Relaxed structures from a DFT study of PH3 adsorbed on fluorinated rutile SnO2(110), with 4.7 terminal F and 4.7 bridging F per nm²

They can include metastable forms and reference structures, such as a clean host or a free molecule. Learned potentials proposed many of the starting structures, and made any amorphous part.

A slab (F24H3O84PSn48), relaxed in r2SCAN+rVV10 with the first 78 atoms held:
160
Lattice="11.7086 0 0 4.0184 10.9974 0 0 0 31" pbc="T T F"
F 2.622 1.834 5.001
F 5.241 3.667 5.001
F 7.865 5.499 5.001
F 10.487 7.33 5.001
F 13.108 9.16 5.001
F 4.019 10.996 5
F 7.162 0.92 5.77
F 9.783 2.751 5.77
F 12.404 4.586 5.769
F 3.317 6.419 5.77
F 5.939 8.251 5.77
F 8.559 10.085 5.769
Sn 11.705 0.003 6.897
Sn 2.618 1.837 6.897
Sn 5.239 3.67 6.898
Sn 7.86 5.502 6.898
Sn 10.481 7.336 6.897
Sn 13.102 9.168 6.897
O 9.626 0.186 7.003
O 4.697 1.655 7.011
O 12.247 2.019 7.004
O 7.318 3.487 7.01
O 3.159 3.853 7.006
O 9.939 5.321 7.011
O 5.781 5.686 7.006
O 12.559 7.154 7.012
O 8.402 7.519 7.005
O 3.473 8.987 7.01
O 11.023 9.352 7.005
O 6.094 10.82 7.011
Sn 5.851 0.004 7.1
Sn 8.472 1.837 7.101
Sn 11.093 3.67 7.098
Sn 13.714 5.503 7.1
Sn 4.627 7.336 7.1
Sn 7.248 9.169 7.099
O 7.161 0.921 8.353
O 9.782 2.755 8.352
O 12.402 4.587 8.352
O 3.316 6.42 8.352
O 5.937 8.254 8.352
O 8.558 10.087 8.352
O 11.704 0.006 8.982
O 2.617 1.838 8.983
O 5.239 3.671 8.984
O 7.86 5.503 8.984
O 10.481 7.336 8.983
O 13.102 9.17 8.983
Sn 1.308 0.92 10.277
Sn 3.929 2.753 10.277
Sn 6.55 4.586 10.278
Sn 9.171 6.419 10.278
Sn 11.792 8.252 10.277
Sn 14.413 10.085 10.277
O 9.217 0.771 10.363
Sn 7.162 0.921 10.416
O 5.106 1.071 10.364
O 11.839 2.604 10.364
Sn 9.783 2.753 10.415
O 7.727 2.903 10.363
O 2.751 4.437 10.364
Sn 12.404 4.586 10.414
O 10.348 4.736 10.364
O 5.373 6.27 10.362
Sn 3.317 6.42 10.415
O 12.969 6.569 10.362
O 7.994 8.103 10.363
Sn 5.938 8.252 10.415
O 3.882 8.402 10.363
O 10.614 9.936 10.362
Sn 8.559 10.085 10.415
O 6.503 10.235 10.362
O 11.706 0.004 11.594
O 2.618 1.837 11.595
O 5.239 3.671 11.595
O 7.86 5.504 11.595
O 10.482 7.336 11.595
O 13.102 9.169 11.594
O 9.785 2.756 12.45
O 7.153 0.914 12.458
O 12.423 4.602 12.464
O 3.315 6.42 12.477
O 5.927 8.245 12.466
O 8.557 10.083 12.461
Sn 11.705 0.005 13.634
Sn 2.618 1.837 13.633
Sn 5.239 3.672 13.636
Sn 7.86 5.502 13.634
Sn 10.48 7.336 13.631
Sn 13.105 9.169 13.633
O 9.647 0.158 13.713
O 4.676 1.686 13.729
Sn 8.462 1.83 13.73
O 12.27 1.989 13.718
O 7.297 3.516 13.715
Sn 11.111 3.683 13.731
O 3.184 3.818 13.744
O 9.918 5.352 13.719
O 5.806 5.651 13.74
O 12.536 7.189 13.747
O 8.424 7.483 13.73
O 3.449 9.023 13.74
O 11.046 9.32 13.731
O 6.069 10.852 13.73
Sn 5.852 0.005 13.764
Sn 13.719 5.507 13.804
Sn 4.625 7.334 13.793
Sn 7.237 9.161 13.756
O 9.78 2.753 15.027
O 7.174 0.926 15.111
O 12.383 4.573 15.116
O 3.319 6.423 15.118
O 5.946 8.258 15.11
O 8.56 10.084 15.066
O 11.686 0.032 15.74
O 2.608 1.837 15.734
O 5.273 3.636 15.739
O 7.877 5.475 15.739
O 10.475 7.326 15.732
O 13.084 9.218 15.737
Sn 1.31 0.917 16.986
Sn 3.923 2.759 16.97
Sn 9.786 2.757 17.011
Sn 6.543 4.597 16.994
Sn 9.164 6.424 16.983
Sn 11.797 8.245 16.956
Sn 14.422 10.08 16.995
O 2.77 4.405 17.117
O 5.396 6.244 17.119
O 12.944 6.599 17.114
O 8.031 8.095 17.141
O 3.864 8.435 17.124
Sn 8.552 10.086 17.09
O 6.505 10.271 17.142
O 9.256 0.772 17.235
Sn 7.159 0.921 17.184
O 5.075 1.083 17.163
O 11.823 2.561 17.203
O 7.739 2.941 17.237
Sn 12.411 4.591 17.203
O 10.3 4.74 17.202
Sn 3.317 6.42 17.197
Sn 5.935 8.251 17.19
O 10.614 9.899 17.184
F 2.625 1.837 18.341
F 5.237 3.651 18.34
F 10.48 7.355 18.347
F 13.074 9.174 18.34
F 7.851 5.532 18.351
F 4.037 10.986 18.352
F 7.122 0.877 19.136
F 12.354 4.563 19.119
F 3.312 6.422 19.108
F 6.008 8.284 19.108
F 8.529 10.094 19.162
H 10.58 9.592 19.918
H 5.291 0.481 20.695
P 9.626 10.133 20.762
H 8.622 9.273 21.193
F 10.488 10.168 22.088

A slab (F24H3O84PSn48), relaxed in r2SCAN+rVV10 with the first 78 atoms held:
160
Lattice="11.7086 0 0 4.0184 10.9974 0 0 0 31" pbc="T T F"
F 2.622 1.834 5.001
F 5.241 3.667 5.001
F 7.865 5.499 5.001
F 10.487 7.33 5.001
F 13.108 9.16 5.001
F 4.019 10.996 5
F 7.162 0.92 5.77
F 9.783 2.751 5.77
F 12.404 4.586 5.769
F 3.317 6.419 5.77
F 5.939 8.251 5.77
F 8.559 10.085 5.769
Sn 11.705 0.003 6.897
Sn 2.618 1.837 6.897
Sn 5.239 3.67 6.898
Sn 7.86 5.502 6.898
Sn 10.481 7.336 6.897
Sn 13.102 9.168 6.897
O 9.626 0.186 7.003
O 4.697 1.655 7.011
O 12.247 2.019 7.004
O 7.318 3.487 7.01
O 3.159 3.853 7.006
O 9.939 5.321 7.011
O 5.781 5.686 7.006
O 12.559 7.154 7.012
O 8.402 7.519 7.005
O 3.473 8.987 7.01
O 11.023 9.352 7.005
O 6.094 10.82 7.011
Sn 5.851 0.004 7.1
Sn 8.472 1.837 7.101
Sn 11.093 3.67 7.098
Sn 13.714 5.503 7.1
Sn 4.627 7.336 7.1
Sn 7.248 9.169 7.099
O 7.161 0.921 8.353
O 9.782 2.755 8.352
O 12.402 4.587 8.352
O 3.316 6.42 8.352
O 5.937 8.254 8.352
O 8.558 10.087 8.352
O 11.704 0.006 8.982
O 2.617 1.838 8.983
O 5.239 3.671 8.984
O 7.86 5.503 8.984
O 10.481 7.336 8.983
O 13.102 9.17 8.983
Sn 1.308 0.92 10.277
Sn 3.929 2.753 10.277
Sn 6.55 4.586 10.278
Sn 9.171 6.419 10.278
Sn 11.792 8.252 10.277
Sn 14.413 10.085 10.277
O 9.217 0.771 10.363
Sn 7.162 0.921 10.416
O 5.106 1.071 10.364
O 11.839 2.604 10.364
Sn 9.783 2.753 10.415
O 7.727 2.903 10.363
O 2.751 4.437 10.364
Sn 12.404 4.586 10.414
O 10.348 4.736 10.364
O 5.373 6.27 10.362
Sn 3.317 6.42 10.415
O 12.969 6.569 10.362
O 7.994 8.103 10.363
Sn 5.938 8.252 10.415
O 3.882 8.402 10.363
O 10.614 9.936 10.362
Sn 8.559 10.085 10.415
O 6.503 10.235 10.362
O 11.706 0.004 11.594
O 2.618 1.837 11.595
O 5.239 3.671 11.595
O 7.86 5.504 11.595
O 10.482 7.336 11.595
O 13.102 9.169 11.594
O 7.162 0.919 12.454
O 9.785 2.753 12.453
O 12.405 4.587 12.454
O 3.316 6.419 12.455
O 5.939 8.253 12.455
O 8.559 10.084 12.454
Sn 11.706 0.004 13.631
Sn 2.618 1.836 13.628
Sn 5.243 3.672 13.639
Sn 7.857 5.5 13.639
Sn 10.483 7.336 13.626
Sn 13.103 9.169 13.631
O 9.65 0.153 13.687
O 4.675 1.69 13.693
O 12.27 1.986 13.686
O 7.297 3.518 13.678
O 3.185 3.819 13.697
O 9.915 5.354 13.693
O 5.803 5.654 13.68
O 12.54 7.187 13.685
O 8.426 7.483 13.698
O 3.45 9.02 13.687
O 11.048 9.319 13.685
O 6.071 10.851 13.686
Sn 5.851 0.004 13.769
Sn 8.473 1.837 13.768
Sn 11.094 3.671 13.769
Sn 13.716 5.503 13.773
Sn 4.627 7.336 13.77
Sn 7.248 9.167 13.773
O 7.165 0.92 15.064
O 9.783 2.751 15.066
O 12.401 4.587 15.067
O 3.319 6.421 15.069
O 5.935 8.251 15.069
O 8.557 10.091 15.064
O 11.705 0.004 15.698
O 2.609 1.831 15.691
O 5.258 3.679 15.709
O 7.846 5.485 15.707
O 10.496 7.339 15.687
O 13.105 9.17 15.697
Sn 3.922 2.753 16.923
Sn 9.175 6.428 16.915
Sn 14.416 10.082 16.948
Sn 1.305 0.919 16.952
O 5.085 1.102 17.042
O 2.764 4.405 17.034
Sn 6.554 4.58 17.013
O 10.325 4.767 17.042
O 8.02 8.082 17.024
Sn 11.796 8.254 16.95
O 10.639 9.901 17.043
O 9.244 0.738 17.056
Sn 7.162 0.914 17.144
O 11.859 2.569 17.059
Sn 9.785 2.753 17.148
O 7.707 2.928 17.061
O 5.398 6.233 17.068
O 12.948 6.604 17.053
O 3.862 8.431 17.057
Sn 8.558 10.089 17.149
O 6.477 10.268 17.053
Sn 12.401 4.59 17.151
Sn 3.318 6.415 17.154
Sn 5.943 8.249 17.153
F 11.703 0.002 18.285
F 2.619 1.838 18.272
F 5.178 3.655 18.288
F 7.893 5.573 18.28
F 10.48 7.336 18.269
F 13.105 9.172 18.284
F 7.161 0.892 19.049
F 9.759 2.766 19.058
F 12.391 4.586 19.053
F 3.316 6.404 19.056
F 5.958 8.244 19.055
F 8.565 10.087 19.05
P 7.305 3.744 20.61
H 7.574 2.455 21.108
H 8.419 4.405 21.17
H 6.359 4.135 21.586

A slab (F24H3O84PSn48), relaxed in r2SCAN+rVV10 with the first 78 atoms held:
160
Lattice="11.7086 0 0 4.0184 10.9974 0 0 0 31" pbc="T T F"
F 2.622 1.834 5.001
F 5.241 3.667 5.001
F 7.865 5.499 5.001
F 10.487 7.33 5.001
F 13.108 9.16 5.001
F 4.019 10.996 5
F 7.162 0.92 5.77
F 9.783 2.751 5.77
F 12.404 4.586 5.769
F 3.317 6.419 5.77
F 5.939 8.251 5.77
F 8.559 10.085 5.769
Sn 11.705 0.003 6.897
Sn 2.618 1.837 6.897
Sn 5.239 3.67 6.898
Sn 7.86 5.502 6.898
Sn 10.481 7.336 6.897
Sn 13.102 9.168 6.897
O 9.626 0.186 7.003
O 4.697 1.655 7.011
O 12.247 2.019 7.004
O 7.318 3.487 7.01
O 3.159 3.853 7.006
O 9.939 5.321 7.011
O 5.781 5.686 7.006
O 12.559 7.154 7.012
O 8.402 7.519 7.005
O 3.473 8.987 7.01
O 11.023 9.352 7.005
O 6.094 10.82 7.011
Sn 5.851 0.004 7.1
Sn 8.472 1.837 7.101
Sn 11.093 3.67 7.098
Sn 13.714 5.503 7.1
Sn 4.627 7.336 7.1
Sn 7.248 9.169 7.099
O 7.161 0.921 8.353
O 9.782 2.755 8.352
O 12.402 4.587 8.352
O 3.316 6.42 8.352
O 5.937 8.254 8.352
O 8.558 10.087 8.352
O 11.704 0.006 8.982
O 2.617 1.838 8.983
O 5.239 3.671 8.984
O 7.86 5.503 8.984
O 10.481 7.336 8.983
O 13.102 9.17 8.983
Sn 1.308 0.92 10.277
Sn 3.929 2.753 10.277
Sn 6.55 4.586 10.278
Sn 9.171 6.419 10.278
Sn 11.792 8.252 10.277
Sn 14.413 10.085 10.277
O 9.217 0.771 10.363
Sn 7.162 0.921 10.416
O 5.106 1.071 10.364
O 11.839 2.604 10.364
Sn 9.783 2.753 10.415
O 7.727 2.903 10.363
O 2.751 4.437 10.364
Sn 12.404 4.586 10.414
O 10.348 4.736 10.364
O 5.373 6.27 10.362
Sn 3.317 6.42 10.415
O 12.969 6.569 10.362
O 7.994 8.103 10.363
Sn 5.938 8.252 10.415
O 3.882 8.402 10.363
O 10.614 9.936 10.362
Sn 8.559 10.085 10.415
O 6.503 10.235 10.362
O 11.706 0.004 11.594
O 2.618 1.837 11.595
O 5.239 3.671 11.595
O 7.86 5.504 11.595
O 10.482 7.336 11.595
O 13.102 9.169 11.594
O 7.16 0.921 12.454
O 9.783 2.755 12.453
O 12.405 4.588 12.454
O 3.316 6.419 12.455
O 5.939 8.253 12.455
O 8.557 10.085 12.454
Sn 11.701 0.002 13.638
Sn 2.619 1.839 13.626
Sn 5.239 3.671 13.632
Sn 7.86 5.503 13.632
Sn 10.481 7.336 13.628
Sn 13.106 9.171 13.639
O 9.647 0.156 13.678
O 4.675 1.688 13.685
O 12.27 1.985 13.693
O 7.295 3.521 13.687
O 3.184 3.821 13.685
O 9.916 5.353 13.686
O 5.805 5.652 13.688
O 12.537 7.189 13.697
O 8.425 7.485 13.686
O 3.451 9.018 13.68
O 11.049 9.318 13.693
O 6.069 10.853 13.698
Sn 5.851 0.004 13.769
Sn 8.473 1.838 13.768
Sn 11.094 3.67 13.769
Sn 13.715 5.504 13.773
Sn 4.627 7.336 13.77
Sn 7.247 9.169 13.773
O 7.162 0.924 15.064
O 9.781 2.755 15.066
O 12.404 4.584 15.067
O 3.319 6.42 15.07
O 5.936 8.249 15.069
O 8.564 10.081 15.064
O 2.626 1.849 15.687
O 5.242 3.671 15.698
O 7.861 5.502 15.699
O 10.473 7.329 15.691
O 13.117 9.183 15.709
O 15.703 10.994 15.706
Sn 1.316 0.921 16.915
Sn 6.549 4.59 16.948
Sn 11.79 8.246 16.924
O 5.082 1.104 17.043
O 11.86 2.571 17.041
Sn 3.932 2.756 16.95
Sn 9.169 6.417 16.952
O 12.944 6.591 17.035
O 10.638 9.905 17.042
Sn 14.409 10.091 17.011
O 6.492 10.265 17.025
O 9.235 0.743 17.06
Sn 7.157 0.923 17.144
Sn 9.784 2.755 17.148
O 7.706 2.938 17.057
O 2.778 4.404 17.053
O 10.323 4.766 17.06
O 5.394 6.24 17.057
O 8.016 8.066 17.053
O 3.856 8.438 17.067
Sn 8.562 10.082 17.149
Sn 12.406 4.582 17.151
Sn 3.313 6.422 17.154
Sn 5.937 8.257 17.153
F 0.072 0.011 18.28
F 2.618 1.834 18.269
F 5.244 3.67 18.284
F 7.859 5.5 18.286
F 10.483 7.336 18.273
F 13.069 9.117 18.288
F 7.133 0.929 19.05
F 9.79 2.726 19.058
F 12.4 4.573 19.053
F 3.302 6.423 19.056
F 5.937 8.274 19.055
F 8.562 10.089 19.05
P 9.856 0.097 20.617
H 8.753 0.817 21.114
H 10.877 0.894 21.178
H 13.893 10.072 21.594

A slab (F24H3O84PSn48), relaxed in r2SCAN+rVV10 with the first 78 atoms held:
160
Lattice="11.7086 0 0 4.0184 10.9974 0 0 0 31" pbc="T T F"
F 2.622 1.834 5.001
F 5.241 3.667 5.001
F 7.865 5.499 5.001
F 10.487 7.33 5.001
F 13.108 9.16 5.001
F 4.019 10.996 5
F 7.162 0.92 5.77
F 9.783 2.751 5.77
F 12.404 4.586 5.769
F 3.317 6.419 5.77
F 5.939 8.251 5.77
F 8.559 10.085 5.769
Sn 11.705 0.003 6.897
Sn 2.618 1.837 6.897
Sn 5.239 3.67 6.898
Sn 7.86 5.502 6.898
Sn 10.481 7.336 6.897
Sn 13.102 9.168 6.897
O 9.626 0.186 7.003
O 4.697 1.655 7.011
O 12.247 2.019 7.004
O 7.318 3.487 7.01
O 3.159 3.853 7.006
O 9.939 5.321 7.011
O 5.781 5.686 7.006
O 12.559 7.154 7.012
O 8.402 7.519 7.005
O 3.473 8.987 7.01
O 11.023 9.352 7.005
O 6.094 10.82 7.011
Sn 5.851 0.004 7.1
Sn 8.472 1.837 7.101
Sn 11.093 3.67 7.098
Sn 13.714 5.503 7.1
Sn 4.627 7.336 7.1
Sn 7.248 9.169 7.099
O 7.161 0.921 8.353
O 9.782 2.755 8.352
O 12.402 4.587 8.352
O 3.316 6.42 8.352
O 5.937 8.254 8.352
O 8.558 10.087 8.352
O 11.704 0.006 8.982
O 2.617 1.838 8.983
O 5.239 3.671 8.984
O 7.86 5.503 8.984
O 10.481 7.336 8.983
O 13.102 9.17 8.983
Sn 1.308 0.92 10.277
Sn 3.929 2.753 10.277
Sn 6.55 4.586 10.278
Sn 9.171 6.419 10.278
Sn 11.792 8.252 10.277
Sn 14.413 10.085 10.277
O 9.217 0.771 10.363
Sn 7.162 0.921 10.416
O 5.106 1.071 10.364
O 11.839 2.604 10.364
Sn 9.783 2.753 10.415
O 7.727 2.903 10.363
O 2.751 4.437 10.364
Sn 12.404 4.586 10.414
O 10.348 4.736 10.364
O 5.373 6.27 10.362
Sn 3.317 6.42 10.415
O 12.969 6.569 10.362
O 7.994 8.103 10.363
Sn 5.938 8.252 10.415
O 3.882 8.402 10.363
O 10.614 9.936 10.362
Sn 8.559 10.085 10.415
O 6.503 10.235 10.362
O 11.706 0.004 11.594
O 2.618 1.837 11.595
O 5.239 3.671 11.595
O 7.86 5.504 11.595
O 10.482 7.336 11.595
O 13.102 9.169 11.594
O 7.161 0.92 12.454
O 9.784 2.754 12.453
O 12.405 4.587 12.454
O 3.316 6.42 12.455
O 5.938 8.254 12.455
O 8.558 10.085 12.454
Sn 11.705 0.005 13.631
Sn 2.618 1.837 13.628
Sn 5.242 3.673 13.638
Sn 7.857 5.501 13.638
Sn 10.483 7.336 13.627
Sn 13.103 9.169 13.631
O 9.65 0.154 13.686
O 4.674 1.69 13.694
O 12.27 1.986 13.685
O 7.297 3.519 13.679
O 3.185 3.819 13.696
O 9.914 5.354 13.693
O 5.803 5.654 13.68
O 12.539 7.187 13.686
O 8.426 7.484 13.696
O 3.45 9.02 13.688
O 11.047 9.319 13.685
O 6.07 10.851 13.687
Sn 5.85 0.005 13.77
Sn 8.473 1.837 13.768
Sn 11.094 3.671 13.769
Sn 13.716 5.503 13.773
Sn 4.627 7.336 13.77
Sn 7.248 9.168 13.773
O 7.165 0.92 15.065
O 9.784 2.75 15.066
O 12.401 4.588 15.066
O 3.318 6.422 15.069
O 5.935 8.252 15.069
O 8.558 10.089 15.066
O 11.702 0.006 15.698
O 2.609 1.831 15.69
O 5.257 3.679 15.707
O 7.846 5.489 15.707
O 10.491 7.342 15.689
O 13.103 9.172 15.698
Sn 3.921 2.755 16.922
Sn 9.173 6.427 16.92
Sn 14.415 10.084 16.948
Sn 1.304 0.92 16.951
O 5.083 1.103 17.039
O 2.764 4.407 17.033
Sn 6.554 4.581 17.008
O 10.324 4.769 17.04
O 8.018 8.082 17.031
Sn 11.794 8.255 16.95
O 9.241 0.739 17.062
Sn 7.16 0.918 17.146
O 11.86 2.571 17.054
Sn 9.786 2.755 17.147
O 7.708 2.93 17.058
O 5.397 6.234 17.068
O 12.947 6.606 17.052
O 3.861 8.433 17.055
O 10.639 9.904 17.051
O 6.476 10.269 17.051
Sn 12.401 4.591 17.15
Sn 3.317 6.417 17.154
Sn 5.941 8.251 17.154
Sn 8.557 10.09 17.15
F 11.702 0.004 18.285
F 2.618 1.84 18.272
F 5.178 3.657 18.285
F 7.891 5.562 18.283
F 10.479 7.337 18.271
F 13.104 9.172 18.285
F 7.146 0.918 19.053
F 9.781 2.77 19.055
F 12.395 4.588 19.052
F 3.316 6.406 19.055
F 5.952 8.248 19.055
F 8.561 10.093 19.052
P 7.241 3.659 20.635
H 7.934 2.518 21.078
H 7.932 4.615 21.412
H 6.113 3.538 21.477

A slab (F24H3O84PSn48), relaxed in r2SCAN+rVV10 with the first 78 atoms held:
160
Lattice="11.7086 0 0 4.0184 10.9974 0 0 0 31" pbc="T T F"
F 2.622 1.834 5.001
F 5.241 3.667 5.001
F 7.865 5.499 5.001
F 10.487 7.33 5.001
F 13.108 9.16 5.001
F 4.019 10.996 5
F 7.162 0.92 5.77
F 9.783 2.751 5.77
F 12.404 4.586 5.769
F 3.317 6.419 5.77
F 5.939 8.251 5.77
F 8.559 10.085 5.769
Sn 11.705 0.003 6.897
Sn 2.618 1.837 6.897
Sn 5.239 3.67 6.898
Sn 7.86 5.502 6.898
Sn 10.481 7.336 6.897
Sn 13.102 9.168 6.897
O 9.626 0.186 7.003
O 4.697 1.655 7.011
O 12.247 2.019 7.004
O 7.318 3.487 7.01
O 3.159 3.853 7.006
O 9.939 5.321 7.011
O 5.781 5.686 7.006
O 12.559 7.154 7.012
O 8.402 7.519 7.005
O 3.473 8.987 7.01
O 11.023 9.352 7.005
O 6.094 10.82 7.011
Sn 5.851 0.004 7.1
Sn 8.472 1.837 7.101
Sn 11.093 3.67 7.098
Sn 13.714 5.503 7.1
Sn 4.627 7.336 7.1
Sn 7.248 9.169 7.099
O 7.161 0.921 8.353
O 9.782 2.755 8.352
O 12.402 4.587 8.352
O 3.316 6.42 8.352
O 5.937 8.254 8.352
O 8.558 10.087 8.352
O 11.704 0.006 8.982
O 2.617 1.838 8.983
O 5.239 3.671 8.984
O 7.86 5.503 8.984
O 10.481 7.336 8.983
O 13.102 9.17 8.983
Sn 1.308 0.92 10.277
Sn 3.929 2.753 10.277
Sn 6.55 4.586 10.278
Sn 9.171 6.419 10.278
Sn 11.792 8.252 10.277
Sn 14.413 10.085 10.277
O 9.217 0.771 10.363
Sn 7.162 0.921 10.416
O 5.106 1.071 10.364
O 11.839 2.604 10.364
Sn 9.783 2.753 10.415
O 7.727 2.903 10.363
O 2.751 4.437 10.364
Sn 12.404 4.586 10.414
O 10.348 4.736 10.364
O 5.373 6.27 10.362
Sn 3.317 6.42 10.415
O 12.969 6.569 10.362
O 7.994 8.103 10.363
Sn 5.938 8.252 10.415
O 3.882 8.402 10.363
O 10.614 9.936 10.362
Sn 8.559 10.085 10.415
O 6.503 10.235 10.362
O 11.706 0.004 11.594
O 2.618 1.837 11.595
O 5.239 3.671 11.595
O 7.86 5.504 11.595
O 10.482 7.336 11.595
O 13.102 9.169 11.594
O 7.159 0.919 12.451
O 9.793 2.759 12.457
O 12.407 4.588 12.461
O 3.328 6.427 12.466
O 5.939 8.254 12.477
O 8.538 10.072 12.464
Sn 11.705 0.002 13.633
Sn 2.619 1.838 13.631
Sn 5.241 3.67 13.634
Sn 7.859 5.504 13.636
Sn 10.483 7.335 13.633
Sn 13.103 9.169 13.634
O 9.647 0.157 13.714
O 4.675 1.685 13.719
Sn 8.483 1.844 13.73
O 12.269 1.988 13.731
O 7.3 3.517 13.715
O 3.186 3.82 13.73
O 9.918 5.351 13.729
O 5.806 5.649 13.74
O 12.539 7.188 13.73
O 8.427 7.483 13.744
O 3.448 9.021 13.739
O 11.045 9.319 13.719
O 6.07 10.854 13.746
Sn 9.852 10.989 13.732
Sn 11.093 3.669 13.763
Sn 2.017 5.51 13.756
Sn 4.63 7.338 13.793
Sn 7.244 9.165 13.804
O 7.164 0.923 15.027
O 9.774 2.744 15.111
O 12.405 4.584 15.066
O 3.308 6.413 15.109
O 5.935 8.251 15.118
O 8.579 10.1 15.116
O 11.667 0.038 15.737
O 2.63 1.839 15.732
O 5.261 3.643 15.739
O 7.882 5.458 15.739
O 10.486 7.343 15.734
O 13.085 9.195 15.74
Sn 1.314 0.912 16.956
Sn 7.158 0.918 17.011
Sn 3.928 2.76 16.983
Sn 6.543 4.595 16.993
Sn 9.169 6.426 16.97
Sn 11.796 8.248 16.986
Sn 14.416 10.074 16.995
O 2.748 4.398 17.14
Sn 12.407 4.592 17.09
O 5.39 6.238 17.119
O 12.935 6.578 17.141
O 8.018 8.074 17.117
O 3.857 8.429 17.123
O 6.485 10.267 17.115
O 9.205 0.734 17.234
O 5.119 1.116 17.203
O 11.875 2.591 17.184
Sn 9.784 2.755 17.183
O 7.689 2.904 17.237
O 10.348 4.768 17.166
Sn 3.32 6.42 17.19
Sn 5.938 8.251 17.198
O 10.662 9.934 17.202
Sn 8.553 10.08 17.203
F 11.711 0.032 18.34
F 2.601 1.845 18.347
F 7.88 5.498 18.34
F 10.481 7.329 18.342
F 5.217 3.688 18.351
F 13.111 9.142 18.352
F 9.836 2.773 19.136
F 3.266 6.365 19.108
F 5.938 8.256 19.108
F 8.6 10.122 19.12
F 12.414 4.616 19.161
H 12.169 2.521 19.923
H 10.827 4.369 20.677
P 11.978 3.606 20.761
H 13.126 4.253 21.204
F 11.63 2.814 22.085
